Relaxed surfaces of ReCu2Cl6 (R-3)

Miller indices refer to the conventional cell with roughly a = 6.2 Å, c = 17.4 Å. A slab's termination, or an adsorbate's site, needn't be the most stable one. Unless it was free, the lattice is the bulk crystal's, which may come from another functional.

A (0001) slab with CO added as an adsorbate (1 C, 24 Cl, 8 Cu, 1 O and 4 Re atoms), relaxed in r2SCAN with the first 18 atoms held:
38
Lattice="6.3119 0 0 -0.0145 10.8867 0 0 0 23.1331" pbc="T T F"
Cl 5.315 1.951 6.008
Cl 1.862 3.657 6.011
Cl 5.269 5.289 6.014
Cl 2.151 7.395 6.008
Cl 5.01 9.101 6.011
Cl 2.106 10.732 6.014
Cu 3.108 1.83 6.258
Cu 6.256 7.273 6.258
Re 6.248 3.633 7.392
Re 3.085 9.076 7.392
Cl 0.934 1.981 8.782
Cl 4.316 3.59 8.783
Cl 0.86 5.326 8.787
Cu 3.08 5.437 8.793
Cl 4.083 7.425 8.782
Cl 1.153 9.033 8.783
Cl 4.009 10.769 8.787
Cu 6.228 10.881 8.793
Cl 2.095 3.464 11.834
Cu 3.099 5.445 11.833
Cl 5.313 5.566 11.839
Cu 6.255 0.011 11.879
Cl 2.162 0.123 11.86
Cl 5.01 1.847 11.85
Cl 1.859 7.292 11.852
Cl 5.245 8.904 11.877
Re 3.087 1.835 13.23
Re 6.241 7.232 13.241
Cu 3.088 9.066 14.382
Cl 4.058 0.181 14.635
Cl 1.127 1.79 14.583
Cl 4.027 3.537 14.59
Cl 0.936 5.556 14.584
Cl 4.324 7.224 14.638
Cl 0.879 8.907 14.635
Cu 6.231 3.618 15.393
C 6.207 3.606 17.215
O 6.192 3.598 18.347

A (0001) slab (24 Cl, 8 Cu and 4 Re atoms), relaxed in r2SCAN with the first 18 atoms held:
36
Lattice="6.3119 0 0 -0.0145 10.8867 0 0 0 23.1331" pbc="T T F"
Cl 5.315 1.951 6.008
Cl 1.862 3.657 6.011
Cl 5.269 5.289 6.014
Cl 2.151 7.395 6.008
Cl 5.01 9.101 6.011
Cl 2.106 10.732 6.014
Cu 3.108 1.83 6.258
Cu 6.256 7.273 6.258
Re 6.248 3.633 7.392
Re 3.085 9.076 7.392
Cl 0.934 1.981 8.782
Cl 4.316 3.59 8.783
Cl 0.86 5.326 8.787
Cu 3.08 5.437 8.793
Cl 4.083 7.425 8.782
Cl 1.153 9.033 8.783
Cl 4.009 10.769 8.787
Cu 6.228 10.881 8.793
Cl 2.154 0.129 11.846
Cu 6.246 0.011 11.854
Cl 5.011 1.86 11.855
Cl 2.084 3.471 11.855
Cu 3.088 5.458 11.855
Cl 5.307 5.566 11.855
Cl 1.85 7.303 11.855
Cl 5.232 8.91 11.857
Re 3.079 1.818 13.245
Re 6.231 7.26 13.249
Cu 6.22 3.623 14.402
Cu 3.059 9.061 14.386
Cl 4.057 0.161 14.623
Cl 1.153 1.793 14.627
Cl 4.012 3.498 14.632
Cl 0.9 5.606 14.628
Cl 4.304 7.234 14.629
Cl 0.852 8.944 14.631
